Relaxed crystal structures

Gd2OS2 (P21/c), relaxed in r2SCAN:
{"group": "P2_1/c", "cell": {"a": 8.357, "b": 6.998, "c": 6.928, "beta": 99.23}, "sites": [["Gd", "4e", 0.0777, 0.1406, 0.3177], ["Gd", "4e", 0.3619, 0.5545, 0.2492], ["O", "4e", 0.117, 0.0871, 0.6491], ["S", "4e", 0.1783, 0.6384, 0.5704], ["S", "4e", 0.4227, 0.2237, 0.47]]}

GdLuO2Te (Cmce), relaxed in r2SCAN:
{"group": "Cmce", "cell": {"a": 5.523, "b": 12.431, "c": 11.052}, "sites": [["Gd", "8f", 0, 0.0936, 0.6228], ["Lu", "8f", 0, 0.0813, 0.1273], ["Te", "8f", 0, 0.2538, 0.8735], ["O", "8d", 0.2439, 0, 0], ["O", "8e", 0.25, -0.0008, 0.25]]}

GdBiThO2 (Cmce), relaxed in r2SCAN:
{"group": "Cmce", "cell": {"a": 5.679, "b": 12.785, "c": 11.388}, "sites": [["Th", "8f", 0, 0.0986, 0.6228], ["Gd", "8f", 0, 0.09, 0.127], ["Bi", "8f", 0, 0.2533, 0.8735], ["O", "8d", 0.2533, 0, 0], ["O", "8e", 0.25, -0.0066, 0.25]]}

GdThSbO2 (Cmce), relaxed in r2SCAN:
{"group": "Cmce", "cell": {"a": 5.625, "b": 12.689, "c": 11.276}, "sites": [["Th", "8f", 0, 0.1015, 0.6221], ["Gd", "8f", 0, 0.0914, 0.1277], ["Sb", "8f", 0, 0.2532, 0.8735], ["O", "8d", 0.2529, 0, 0], ["O", "8e", 0.25, -0.0072, 0.25]]}

GdThAsO2 (Cmce), relaxed in r2SCAN:
{"group": "Cmce", "cell": {"a": 5.466, "b": 12.382, "c": 10.96}, "sites": [["Th", "8f", 0, 0.1117, 0.6189], ["Gd", "8f", 0, 0.0932, 0.131], ["As", "8f", 0, 0.2545, 0.8729], ["O", "8d", 0.2529, 0, 0], ["O", "8e", 0.25, -0.0116, 0.25]]}

Gd2LuGaO6 (Cmc21), relaxed in r2SCAN:
{"group": "Cmc2_1", "cell": {"a": 8.937, "b": 11.084, "c": 5.414}, "sites": [["Gd", "8b", 0.1935, 0.1059, 0], ["Lu", "4a", 0, 0.4012, 0.05], ["Ga", "4a", 0, 0.1972, 0.4675], ["O", "8b", 0.3447, 0.019, 0.2762], ["O", "8b", 0.1537, 0.2674, 0.2834], ["O", "4a", 0, 0.0414, 0.3348], ["O", "4a", 0, 0.2213, 0.8021]]}

GdLuO2Se (Cmce), relaxed in r2SCAN:
{"group": "Cmce", "cell": {"a": 5.375, "b": 12.051, "c": 10.766}, "sites": [["Gd", "8f", 0, 0.1019, 0.6212], ["Lu", "8f", 0, 0.0856, 0.1291], ["Se", "8f", 0, 0.2557, 0.8725], ["O", "8d", 0.2447, 0, 0], ["O", "8e", 0.25, -0.0038, 0.25]]}
